Relaxed structures: amorphous As16Se84

A learned potential made each cell by melting and quenching, and set its density. DFT then relaxed only the atoms.

A cell of the glass (As12Se65), relaxed in r2SCAN-D3:
77
Lattice="13.4195 0 0 0 13.4195 0 0 0 13.4195" pbc="T T T"
Se 4.656 2.436 0.073
Se 13.306 11.425 0.325
As 10.679 1.386 0.404
Se 13.321 5.764 0.451
As 7.731 7.277 0.563
Se 9.654 11.488 0.566
Se 1.104 1.35 0.695
Se 4.65 0.286 0.909
As 7.618 12.758 0.989
Se 12.91 9.297 1.202
Se 9.99 7.349 1.372
Se 4.521 8.347 1.503
Se 6.724 9.16 1.745
Se 1.477 6.793 1.911
Se 9.907 5.198 2.382
Se 6.377 4.542 2.645
Se 9.591 10.485 2.71
Se 10.713 2.014 2.751
Se 2.637 4.924 2.751
Se 1.536 1.542 3.022
As 0.642 3.734 3.413
As 12.711 9.791 3.578
Se 11.578 0.083 3.758
Se 8.165 5.485 3.897
Se 5.473 2.965 4.121
Se 12.546 7.415 4.096
Se 1.572 10.454 4.05
Se 6.876 1.09 4.157
Se 9.652 12.267 4.287
Se 4.026 8.439 5.189
Se 7.531 9.388 5.157
Se 10.562 7.583 5.413
Se 6.065 7.554 5.617
Se 1.261 3.937 5.718
Se 0.802 11.878 5.803
Se 8.151 1.317 6.131
Se 10.987 4.053 6.066
Se 12.462 10.602 6.66
Se 4.577 0.33 6.845
Se 12.87 2.951 6.872
Se 0.766 7.27 7.222
Se 3.603 9.821 7.245
As 11.059 6.129 7.324
Se 8.57 9.56 7.258
As 6.183 2.079 7.398
Se 3.692 5.559 7.761
Se 8.667 6.184 7.927
Se 13.15 9.105 8.336
Se 6.955 10.668 8.567
Se 5.183 9.101 8.719
Se 8.549 4.007 8.882
As 2.311 7.082 9.052
As 4.845 12.957 9.095
Se 10.626 0.228 9.423
Se 4.433 4.034 9.364
Se 6.523 1.183 9.637
Se 1.604 12.082 9.558
Se 10.553 10.124 10.03
Se 2.901 0.452 10.263
As 5.866 5.667 10.44
Se 1.296 5.423 10.492
Se 12.485 0.952 10.747
Se 9.442 12.133 10.712
Se 11.465 6.84 10.948
Se 12.197 3.199 11.043
Se 7.834 4.432 11.075
Se 2.221 10.31 11.051
Se 8.104 8.326 11.836
As 0.279 7.092 11.884
As 10.455 8.763 12.045
Se 4.85 5.652 12.609
Se 4.23 7.977 12.64
Se 5.788 12.228 12.868
Se 2.322 2.928 12.967
Se 10.762 3.634 12.964
Se 2.15 11.314 13.126
Se 8.32 1.356 13.282

A cell of the glass (As12Se65), relaxed in r2SCAN-D3:
77
Lattice="13.4195 0 0 0 13.4195 0 0 0 13.4195" pbc="T T T"
Se 4.383 2.508 0.043
As 4.501 8.854 0.017
Se 1.15 0.541 0.124
Se 7.616 0.535 0.14
Se 4.162 6.417 0.068
Se 0.983 5.906 0.386
As 6.314 5.674 0.916
Se 12.087 5.681 0.958
Se 7.651 8.051 0.957
As 11.271 12.733 0.978
Se 1.08 10.236 1.156
Se 2.054 12.356 1.527
Se 5.56 3.418 1.836
Se 10.041 10.863 1.906
Se 6.385 11.346 2.026
Se 11.661 2.735 2.124
Se 9.403 3.467 2.065
Se 11.497 0.584 3.033
Se 8.402 11.522 3.41
Se 4.725 10.646 3.48
As 4.868 8.236 3.645
As 2.201 5.819 4.097
Se 8.151 1.452 4.271
Se 7.843 7 4.29
Se 13.199 6.056 4.391
As 9.118 3.676 4.467
Se 7.005 4.767 4.466
Se 2.661 8.153 4.56
Se 10.817 8.378 4.713
Se 12.858 9.565 4.799
As 1.599 1.878 4.928
Se 2.441 13.03 4.91
Se 6.301 8.104 5.628
Se 11.655 11.43 5.723
Se 3.652 2.821 5.777
Se 4.561 13.163 5.889
As 9.674 10.118 6.058
Se 11.851 2.976 6.15
Se 2.765 4.941 6.259
Se 7.63 0.676 6.38
As 12.758 5.175 6.634
Se 0.269 1.759 6.924
Se 10.654 6.362 7.041
Se 9.699 13.239 7.299
Se 4.27 10.006 7.776
Se 8.804 3.331 8.051
Se 1.019 7.96 8.057
Se 4.405 12.32 8.082
Se 1.867 10.11 8.205
Se 6.501 3.707 8.332
Se 9.724 9.259 8.384
Se 4.168 6.733 8.667
Se 7.804 10.504 8.826
Se 10.004 5.137 8.98
Se 12.588 12.323 9.026
Se 8.62 12.679 9.289
As 2.191 7.133 10.009
Se 1.33 1.659 10.12
Se 5.988 2.186 10.066
Se 0.877 5.116 10.056
Se 12.53 0.932 10.222
Se 5.857 7.141 10.261
Se 13.028 10.763 10.688
Se 11.73 7.33 11.085
Se 5.267 9.237 11.146
Se 2.58 0.339 11.613
As 5.231 3.886 11.595
Se 10.843 10.793 11.665
Se 7.041 12.09 12.149
Se 1.4 4.252 12.238
Se 11.145 5.376 12.266
Se 8.404 8.706 12.311
Se 7.339 4.614 12.443
Se 2.217 9.396 12.708
Se 4.834 11.867 12.724
As 10.776 8.711 12.827
Se 9.841 0.71 12.96

A cell of the glass (As14Se69), relaxed in r2SCAN-D3:
83
Lattice="13.748 0 0 0 13.748 0 0 0 13.748" pbc="T T T"
Se 0.963 0.661 0.02
As 10.988 0.459 0.072
Se 9.008 1.959 0.069
Se 5.136 4.101 0.295
Se 7.093 7.262 0.754
Se 13.71 9.174 0.814
Se 6.687 11.899 1.11
Se 4.51 11.055 1.314
Se 3.254 7.296 1.377
Se 0.688 11.382 1.365
Se 3.853 1.325 1.603
Se 5.77 2.533 2.041
Se 13.666 5.917 2.034
Se 10.305 6.259 2.313
Se 9.839 9.868 2.305
As 1.157 7.926 2.46
Se 2.259 2.773 2.647
Se 8.01 6.515 2.765
Se 11.191 11.675 2.93
Se 12.677 1.43 3.09
As 11.343 8.245 3.229
Se 6.872 12.821 3.247
As 4.638 9.906 3.464
Se 9.312 1.994 3.877
Se 2.868 11.495 3.859
Se 1.092 1.363 4.11
Se 6.654 10.771 4.412
Se 5.052 5.899 4.741
As 9.149 4.164 4.931
Se 10.314 12.436 4.98
As 11.363 1.7 5.102
Se 4.209 1.52 5.404
Se 3.044 5.074 5.61
Se 10.635 8.24 5.555
Se 11.401 4.091 5.718
Se 1.871 10.62 5.845
Se 5.634 7.665 6.196
Se 12.833 8.66 6.202
Se 7.308 13.589 6.527
Se 13.696 6.475 6.637
Se 11.754 11.774 6.728
Se 7.793 3.549 6.904
Se 13.377 13.522 6.881
As 3.615 3.212 7.024
Se 5.045 0.054 7.059
Se 1.205 2.782 7.248
Se 7.679 6.979 7.158
Se 1.719 12.374 7.312
Se 8.579 1.507 7.654
Se 1.378 6.932 8.406
Se 10.389 6.384 8.5
Se 9.697 9.802 8.882
Se 4.9 6.002 9.011
As 7.295 5.823 9.287
Se 0.804 2.77 9.556
Se 11.419 4.527 9.581
Se 13.189 10.984 9.651
Se 4.208 9.393 9.96
Se 1.123 0.489 10.1
Se 4.788 2.451 10.081
As 4.385 11.794 10.143
As 10.873 11.472 10.177
Se 13.667 7.207 10.266
As 10.115 7.955 10.328
Se 7.215 0.165 10.441
Se 4.115 4.59 10.716
Se 7.829 7.554 10.925
Se 0.33 9.373 11.084
Se 6.546 11.811 11.2
Se 11.669 1.214 11.612
As 9.617 2.549 11.552
Se 6.285 1.796 11.875
As 10.751 4.739 11.904
As 2.641 0.675 11.972
Se 4.888 8.509 12.001
Se 2.951 12.045 12.044
Se 10.774 10.63 12.434
Se 12.831 3.892 12.799
Se 2.946 7.292 12.82
Se 9.456 12.453 13.157
Se 13.443 12.505 13.227
Se 6.965 5.243 13.255
Se 0.036 5.975 13.365

A cell of the glass (As12Se66), relaxed in r2SCAN-D3:
78
Lattice="13.4791 0 0 0 13.4791 0 0 0 13.4791" pbc="T T T"
Se 13.237 0.935 0.403
Se 0.022 3.317 0.731
Se 2.653 12.346 0.741
Se 5.883 2.151 0.795
Se 0.552 11.164 1.065
Se 11.113 0.342 1.177
Se 10.917 5.594 1.341
Se 1.559 6.567 1.582
Se 12.246 8.891 1.688
Se 4.136 9.244 1.723
Se 7.894 1.88 1.933
Se 10.211 7.719 2.001
As 3.853 6.87 2.354
Se 5.787 12.571 2.89
As 13.475 12.054 3.267
Se 3.463 1.787 3.497
As 0.933 7.859 3.51
Se 12.032 2.157 3.777
Se 6.983 7.444 3.835
Se 11.929 10.331 3.867
As 7.121 0.816 3.957
Se 7.779 9.7 4.104
As 1.982 3.595 4.165
Se 2.059 11.203 4.27
Se 13.098 6.05 4.402
Se 9.664 4.925 4.524
Se 3.173 7.292 4.588
Se 5.807 11.036 4.616
Se 5.429 2.386 4.702
Se 10.057 2.603 4.969
Se 0.504 1.891 5.063
Se 6.642 6.396 5.875
Se 9.511 12.258 5.898
Se 11.817 11.854 6.021
Se 3.104 4.363 6.178
Se 12.156 7.115 6.3
As 9.113 9.96 6.326
Se 1.791 12.17 6.45
Se 8.898 5.918 6.473
As 0.595 8.317 7.035
Se 3.577 2.37 7.328
Se 3.808 11.449 7.349
Se 7.626 2.318 7.374
Se 6.418 0.333 7.741
Se 7.296 10.207 7.827
Se 11.626 1.463 7.988
Se 3.782 7.678 8.201
Se 12.641 9.676 8.533
Se 6.252 3.865 8.555
Se 1.644 6.815 8.581
Se 7.569 8.191 9.016
Se 3.69 9.852 9.083
Se 11.223 3.462 9.161
Se 2.2 2.534 9.327
Se 12.462 13.354 9.472
Se 10.498 12.034 9.65
Se 7.97 4.844 9.906
Se 6.66 13.217 9.983
Se 2.908 0.523 10.244
As 9.192 2.811 10.319
Se 9.41 8.471 10.436
Se 0.161 9.324 10.607
As 5.092 1.302 10.988
Se 12.028 5.828 11.146
Se 4.719 4.76 11.595
Se 5.315 8.572 11.793
Se 8.718 10.089 12.03
As 10.716 11.456 11.969
Se 12.3 8.051 12.063
Se 3.005 11.222 12.229
Se 1.033 4.191 12.329
Se 9.847 3.28 12.578
As 10.027 5.656 12.562
Se 5.796 6.51 12.777
Se 9.598 13.369 12.901
As 3.269 8.886 13.026
Se 5.42 0.143 13.078
Se 3.308 3.708 13.108

A cell of the glass (As12Se65), relaxed in r2SCAN-D3:
77
Lattice="13.4195 0 0 0 13.4195 0 0 0 13.4195" pbc="T T T"
Se 12.224 2.464 0.036
Se 9.268 9.838 0.036
Se 4.353 2.352 0.403
Se 0.789 9.916 0.49
Se 5.627 8.521 0.824
Se 6.879 12.166 0.994
Se 9.584 6.264 1.224
Se 4.599 12.496 1.201
As 2.554 4.847 1.82
Se 2.591 7.266 1.82
As 6.328 5.101 2.108
Se 12.448 9.61 2.122
Se 9.092 1.146 2.227
Se 6.771 7.446 2.621
Se 1.133 12.717 2.601
As 12.897 7.291 2.752
Se 12.848 0.878 2.859
Se 3.984 11.42 3.242
Se 7.19 2.099 3.289
Se 4.348 4.614 3.427
Se 10.558 6.722 3.405
Se 9.703 12.645 3.419
Se 12.007 4.286 3.466
Se 9.803 9.269 3.669
Se 7.705 4.301 3.947
As 2.977 0.065 3.979
Se 11.521 0.094 4.635
Se 0.045 7.855 4.996
Se 6.626 10.171 4.953
Se 1.419 5.997 5.436
Se 4.96 8.53 5.428
Se 11.773 3.788 5.693
Se 8.729 9.414 5.733
Se 6.703 13.298 5.708
Se 0.75 1.292 6.173
Se 2.239 12.908 6.224
Se 3.23 9.723 6.47
As 6.103 2.045 6.556
Se 2.08 3.138 6.942
As 0.199 4.721 7.033
Se 12.137 10.845 7.216
Se 8.227 2.92 7.391
Se 4.365 5.892 7.568
As 5.603 12.238 7.563
Se 11.11 0.945 8.031
Se 12.699 8.932 8.388
Se 10.841 7.468 8.451
Se 5.294 1.011 8.572
Se 7.655 11.308 8.589
Se 6.299 7.258 8.666
Se 8.836 1.179 8.811
Se 2.915 9.339 8.785
Se 11.883 12.458 9.032
Se 3.295 4.879 9.309
Se 1.407 6.077 9.902
Se 6.825 9.629 9.925
Se 1.792 12.38 10.024
As 3.897 11.177 10.119
Se 0.832 2.048 10.412
Se 9.919 7.976 10.554
Se 6.478 4.263 10.679
Se 5.878 6.49 10.834
Se 2.59 8.001 11.455
Se 8.632 4.436 11.709
Se 10.149 11.148 11.696
Se 4.271 1.202 11.798
As 1.93 0.493 11.879
As 10.563 1.692 11.856
Se 0.158 3.699 11.932
Se 11.762 7.625 11.96
Se 3.687 10.152 12.299
Se 11.211 12.97 12.788
Se 8.506 2.43 12.928
As 6.933 10.187 13
Se 3.865 4.619 13.23
Se 11.319 5.653 13.201
As 1.131 7.629 13.319

A cell of the glass (As14Se69), relaxed in r2SCAN-D3:
83
Lattice="13.748 0 0 0 13.748 0 0 0 13.748" pbc="T T T"
As 6.338 4.32 0.116
Se 11.733 13.038 0.419
Se 3.783 8.769 0.719
Se 10.671 2.485 0.772
Se 7.164 9.553 0.803
Se 13.549 11.618 0.853
Se 4.411 13.503 0.928
Se 13.271 6.31 0.971
Se 7.062 2.373 1.351
Se 6.153 6.007 1.877
Se 1.773 9.16 1.934
Se 1.374 3.665 2.054
As 4.83 1.838 2.157
Se 5.417 9.778 2.309
Se 0.933 13.16 2.46
Se 3.154 12.514 2.643
Se 10.192 8.506 2.668
As 11.356 1.353 2.797
Se 2.433 5.581 2.939
As 9.538 11.892 3.149
Se 4.697 5.066 3.395
Se 9.345 0.48 3.733
As 12.185 9.372 3.673
Se 11.32 3.463 4.105
Se 5.815 1.012 4.215
Se 2.286 8.765 4.192
Se 11.447 11.523 4.531
Se 8.875 8.128 4.602
Se 7.674 11.33 4.643
Se 0.188 0.832 4.904
Se 10.381 6.627 5.52
Se 2.817 10.662 5.47
As 4.039 0.914 5.829
Se 7.929 3.24 5.799
Se 3.532 3.298 5.836
Se 12.163 8.15 5.808
As 12.544 2.533 5.897
Se 0.636 11.095 6.382
Se 0.093 4.49 6.665
Se 5.306 6.633 6.777
Se 8.124 12.07 6.815
Se 0.707 13.32 6.922
Se 1.822 7.221 7.221
Se 11.045 1.457 7.39
As 9.677 3.492 7.428
Se 6.934 8.202 7.387
Se 1.913 3.381 7.573
Se 5.607 0.802 7.677
As 6.393 3.11 7.672
Se 9.215 10.336 8.014
As 8.117 6.354 8.479
Se 3.75 6.611 8.525
Se 11.295 11.183 8.666
Se 0.584 8.397 8.799
Se 11.588 5.883 8.965
Se 8.25 2.769 9.207
Se 9.842 7.358 9.787
Se 1.394 1.153 9.886
Se 13.404 6.7 10.132
Se 6.423 5.907 10.206
Se 8.962 13.18 10.276
Se 13.623 2.899 10.399
Se 3.958 10.761 10.387
Se 5.983 9.747 10.948
Se 0.722 11.573 10.899
As 10.96 12.014 10.948
Se 4.685 2.092 11.024
Se 11.735 1.803 11.172
Se 5.879 0.263 11.786
Se 1.307 13.651 11.869
Se 8.21 0.665 12.185
Se 7.142 6.955 12.157
Se 10.266 10.093 12.268
As 2.491 10.564 12.337
Se 1.723 8.353 12.53
Se 12.599 9.352 12.466
Se 2.831 5.052 12.72
Se 6.988 10.998 12.69
Se 3.396 2.738 13.005
Se 8.451 5.274 13.211
Se 11.75 7.18 13.219
As 12.602 1.479 13.416
As 0.643 4.429 13.605
